Relaxed structures: Pnnm CuSe2(010) on Ibam Ba2ZnAs2(110)

8 cells of CuSe2(010) on 3 of Ba2ZnAs2(110), with [10-1] along [1-13]; the film is strained by +1.0% and −2.0% in the plane and +1.1% along its normal. The learned potential PET-MAD placed the film on the substrate, for up to three pairs of terminations. DFT then relaxed up to 6 Å on each side of the interface, with the rest of the substrate held and the rest of the film rigid, and the same atoms of each slab alone.

The interface (48 As, 48 Ba, 32 Cu, 64 Se and 24 Zn atoms), relaxed in r2SCAN+rVV10:
216
Lattice="-9.8144 -7.5479 0 9.8144 -7.5479 0 0 0 50.4" pbc="T T F"
Ba -0.005 -13.869 7.039
Ba -3.276 -6.322 7.039
Ba 3.267 -6.322 7.039
As -6.545 -6.319 7.708
As -0.002 -6.319 7.708
As 6.541 -6.319 7.708
Ba -3.274 -10.695 8.578
Ba 3.269 -10.695 8.578
Ba -0.002 -3.147 8.578
As -0.004 -11.416 9.013
As -3.275 -3.868 9.013
As 3.268 -3.868 9.013
Zn -1.694 -13.276 9.633
Zn 1.689 -13.277 9.629
Zn -4.965 -5.728 9.633
Zn -1.583 -5.729 9.629
Zn 1.578 -5.728 9.633
Zn 4.96 -5.729 9.629
As -3.272 -7.641 10.094
As 3.27 -7.641 10.094
As -0.001 -0.093 10.094
Ba -6.545 -8.412 10.464
Ba -0.003 -8.412 10.464
Ba 6.54 -8.412 10.464
As -3.274 -12.575 11.481
As 3.269 -12.575 11.481
As -0.002 -5.027 11.481
Ba 0 -12.528 12.279
Ba -3.272 -4.98 12.279
Ba 3.272 -4.98 12.279
Ba -3.271 -9.531 12.967
Ba 3.271 -9.531 12.967
Ba 0 -1.983 12.967
As -6.543 -9.479 13.794
As 0 -9.479 13.794
As 6.543 -9.479 13.794
Ba -6.543 -6.204 14.671
Ba 0 -6.204 14.671
Ba 6.543 -6.204 14.671
As 0 -14.453 15.111
As -3.272 -6.905 15.111
As 3.271 -6.905 15.111
Zn -4.907 -8.823 15.685
Zn -1.636 -8.823 15.685
Zn 1.636 -8.823 15.685
Zn 4.907 -8.823 15.685
Zn -1.636 -1.276 15.685
Zn 1.636 -1.276 15.685
As -3.271 -10.741 16.26
As 3.272 -10.741 16.26
As 0 -3.193 16.26
Ba 0 -11.443 16.7
Ba -3.272 -3.895 16.7
Ba 3.272 -3.895 16.7
As -6.543 -8.168 17.577
As 0 -8.168 17.577
As 6.543 -8.168 17.577
Ba -3.272 -8.116 18.404
Ba 3.272 -8.116 18.404
Ba 0 -0.568 18.404
Ba -6.543 -5.119 19.091
Ba 0 -5.119 19.091
Ba 6.543 -5.119 19.091
As 0 -12.615 19.918
As -3.271 -5.067 19.918
As 3.272 -5.067 19.918
Ba -6.543 -9.34 20.795
Ba 0 -9.34 20.795
Ba 6.543 -9.34 20.795
As -3.271 -10.042 21.236
As 3.271 -10.042 21.236
As 0 -2.494 21.236
Zn -1.636 -11.96 21.81
Zn 1.636 -11.96 21.81
Zn -4.907 -4.412 21.81
Zn -1.636 -4.412 21.81
Zn 1.636 -4.412 21.81
Zn 4.907 -4.412 21.81
As -6.543 -6.33 22.384
As 0 -6.33 22.384
As 6.543 -6.33 22.384
Ba 0 -14.579 22.825
Ba -3.272 -7.031 22.825
Ba 3.271 -7.031 22.825
As 0 -11.304 23.702
As -3.272 -3.756 23.702
As 3.272 -3.756 23.702
Ba -3.272 -11.252 24.528
Ba 3.272 -11.252 24.528
Ba 0 -3.704 24.528
Ba -6.543 -8.255 25.216
Ba 0 -8.255 25.216
Ba 6.543 -8.255 25.216
As 3.232 -8.19 25.949
As 0.035 -0.67 25.903
As -3.236 -8.19 26.064
Ba 3.208 -4.892 26.894
Ba -3.219 -4.949 26.992
Ba -0.034 -12.608 27.134
As 6.464 -5.609 27.28
As -6.502 -5.721 27.416
As -0.005 -5.681 27.488
Zn 4.899 -7.62 27.77
Zn 8.395 -8.065 27.939
Zn -4.938 -7.758 27.899
Zn 1.606 -7.703 27.866
Zn -8.286 -7.893 27.97
Zn -1.546 -7.756 27.974
As 6.448 -9.502 28.354
As -6.528 -9.57 28.488
As 0.069 -9.573 28.465
Ba 3.362 -10.315 29.189
Ba -3.381 -10.392 29.357
As 3.272 -6.753 29.53
As -3.253 -6.945 29.689
As -0.039 -14.71 29.757
Ba 0.145 -2.93 29.933
Ba 6.46 -6.778 30.413
Ba -6.526 -6.853 30.63
Ba 0.227 -7.221 30.823
Se 3.497 -8.119 31.473
Se -2.848 -8.169 31.712
Se -4.296 -4.254 31.999
Se 2.222 -1.787 32.191
Se -2.137 -11.934 32.269
Se 2.182 -5.018 32.276
Se -1.844 -4.586 32.272
Se 2.492 -11.812 32.455
Se 5.225 -4.364 32.512
Se 7.548 -8.469 32.756
Cu 3.94 -6.534 33.269
Cu -0.996 -14.001 33.367
Cu -5.613 -9.918 33.427
Cu -0.892 -10.341 33.539
Se -4.437 -7.817 33.527
Cu 4.309 -10.458 33.589
Cu -5.462 -5.627 33.573
Cu -0.9 -2.76 33.554
Cu -1.018 -6.396 33.673
Se 0.332 -8.368 33.763
Se 0.693 -0.927 33.77
Se 0.614 -12.246 33.865
Se 5.519 -8.37 34.016
Se 0.655 -4.6 34.002
Se 3.057 -6.479 35.549
Se -6.704 -6.342 35.523
Se 3.017 -10.233 35.618
Se 3.115 -2.681 35.583
Se -1.982 -10.281 35.688
Se 7.972 -6.446 35.686
Se -1.989 -6.482 35.799
Se -1.91 -2.77 35.793
Cu 1.382 -8.344 36.091
Cu -8.294 -8.4 36.253
Cu 1.506 -12.124 36.379
Cu 6.431 -8.363 36.416
Cu 1.583 -4.6 36.409
Cu -3.363 -8.39 36.536
Cu -3.309 -12.164 36.558
Cu -3.364 -4.594 36.592
Se 0.085 -14.047 37.042
Se -4.854 -10.275 37.017
Se -0.027 -10.237 37.038
Se -4.898 -6.47 37.026
Se 4.922 -6.451 37.007
Se 4.875 -10.281 37.065
Se 0.006 -6.485 37.085
Se 0.046 -2.744 37.1
Se -2.422 -12.145 38.827
Se 2.486 -12.145 38.827
Se -7.329 -8.371 38.827
Se -2.422 -8.371 38.827
Se 2.486 -8.371 38.827
Se 7.393 -8.371 38.827
Se -2.422 -4.597 38.827
Se 2.486 -4.597 38.827
Cu -0.918 -14.027 39.555
Cu -5.825 -10.253 39.555
Cu -0.918 -10.253 39.555
Cu 3.99 -10.253 39.555
Cu -5.825 -6.479 39.555
Cu -0.918 -6.479 39.555
Cu 3.989 -6.479 39.555
Cu -0.918 -2.705 39.555
Se 0.593 -12.142 40.199
Se -4.315 -8.368 40.199
Se 0.593 -8.368 40.199
Se 5.5 -8.368 40.199
Se -4.315 -4.594 40.199
Se 0.593 -4.594 40.199
Se 5.5 -4.594 40.199
Se 0.593 -0.821 40.199
Se -1.79 -10.255 42.108
Se 3.118 -10.255 42.108
Se -6.697 -6.481 42.108
Se -1.79 -6.481 42.108
Se 3.118 -6.481 42.108
Se 8.025 -6.481 42.108
Se -1.79 -2.707 42.108
Se 3.118 -2.707 42.108
Cu -3.412 -12.14 42.491
Cu 1.495 -12.14 42.491
Cu -8.319 -8.366 42.491
Cu -3.412 -8.366 42.491
Cu 1.495 -8.366 42.491
Cu 6.402 -8.366 42.491
Cu -3.412 -4.592 42.491
Cu 1.495 -4.592 42.491
Se 0.167 -14.027 43.406
Se -4.74 -10.253 43.406
Se 0.167 -10.253 43.406
Se 5.074 -10.253 43.406
Se -4.74 -6.479 43.406
Se 0.167 -6.479 43.406
Se 5.074 -6.479 43.406
Se 0.167 -2.705 43.406

The strained slab of Pnnm CuSe2(010) alone (32 Cu and 64 Se atoms), relaxed in r2SCAN+rVV10:
96
Lattice="-9.8144 -7.5479 0 9.8144 -7.5479 0 0 0 24" pbc="T T F"
Se -2.27 -12.151 6.538
Se 2.637 -12.151 6.538
Se -7.177 -8.377 6.538
Se -2.27 -8.377 6.538
Se 2.637 -8.377 6.539
Se 7.545 -8.377 6.538
Se -2.269 -4.604 6.538
Se 2.637 -4.603 6.538
Cu -0.947 -14.038 7.44
Cu -5.854 -10.264 7.439
Cu -0.947 -10.264 7.44
Cu 3.961 -10.264 7.44
Cu -5.854 -6.49 7.44
Cu -0.946 -6.49 7.44
Cu 3.961 -6.49 7.44
Cu -0.946 -2.716 7.44
Se 0.636 -12.151 7.788
Se -4.271 -8.377 7.788
Se 0.636 -8.377 7.79
Se 5.543 -8.377 7.788
Se -4.271 -4.603 7.788
Se 0.636 -4.603 7.788
Se 5.543 -4.603 7.788
Se 0.636 -0.829 7.788
Se -1.862 -10.265 9.747
Se 3.046 -10.266 9.747
Se -6.769 -6.491 9.747
Se -1.862 -6.491 9.747
Se 3.046 -6.491 9.747
Se 7.953 -6.491 9.747
Se -1.861 -2.717 9.747
Se 3.046 -2.717 9.747
Cu -3.366 -12.152 10.431
Cu 1.541 -12.152 10.431
Cu -8.274 -8.378 10.43
Cu -3.366 -8.378 10.431
Cu 1.54 -8.378 10.428
Cu 6.448 -8.378 10.431
Cu -3.366 -4.604 10.431
Cu 1.541 -4.604 10.431
Se 0.042 -14.039 11.106
Se -4.866 -10.265 11.106
Se 0.042 -10.265 11.106
Se 4.949 -10.265 11.106
Se -4.866 -6.491 11.106
Se 0.042 -6.491 11.106
Se 4.949 -6.491 11.106
Se 0.042 -2.717 11.106
Se -2.412 -12.154 12.868
Se 2.495 -12.154 12.868
Se -7.319 -8.38 12.868
Se -2.412 -8.38 12.868
Se 2.495 -8.38 12.868
Se 7.402 -8.38 12.868
Se -2.412 -4.606 12.868
Se 2.495 -4.606 12.868
Cu -0.908 -14.037 13.596
Cu -5.816 -10.263 13.596
Cu -0.908 -10.263 13.596
Cu 3.999 -10.263 13.596
Cu -5.815 -6.489 13.596
Cu -0.908 -6.489 13.596
Cu 3.999 -6.489 13.596
Cu -0.908 -2.715 13.596
Se 0.602 -12.152 14.24
Se -4.305 -8.378 14.24
Se 0.602 -8.378 14.24
Se 5.509 -8.378 14.24
Se -4.305 -4.604 14.24
Se 0.602 -4.604 14.24
Se 5.509 -4.604 14.24
Se 0.602 -0.83 14.24
Se -1.78 -10.265 16.15
Se 3.127 -10.265 16.15
Se -6.687 -6.491 16.15
Se -1.78 -6.491 16.15
Se 3.127 -6.491 16.15
Se 8.034 -6.491 16.15
Se -1.78 -2.717 16.15
Se 3.127 -2.717 16.15
Cu -3.402 -12.15 16.533
Cu 1.505 -12.15 16.533
Cu -8.31 -8.376 16.533
Cu -3.403 -8.376 16.533
Cu 1.505 -8.376 16.533
Cu 6.412 -8.376 16.533
Cu -3.403 -4.602 16.533
Cu 1.505 -4.602 16.533
Se 0.176 -14.037 17.448
Se -4.731 -10.263 17.448
Se 0.176 -10.263 17.448
Se 5.084 -10.263 17.448
Se -4.731 -6.489 17.448
Se 0.176 -6.489 17.448
Se 5.084 -6.489 17.448
Se 0.176 -2.715 17.448
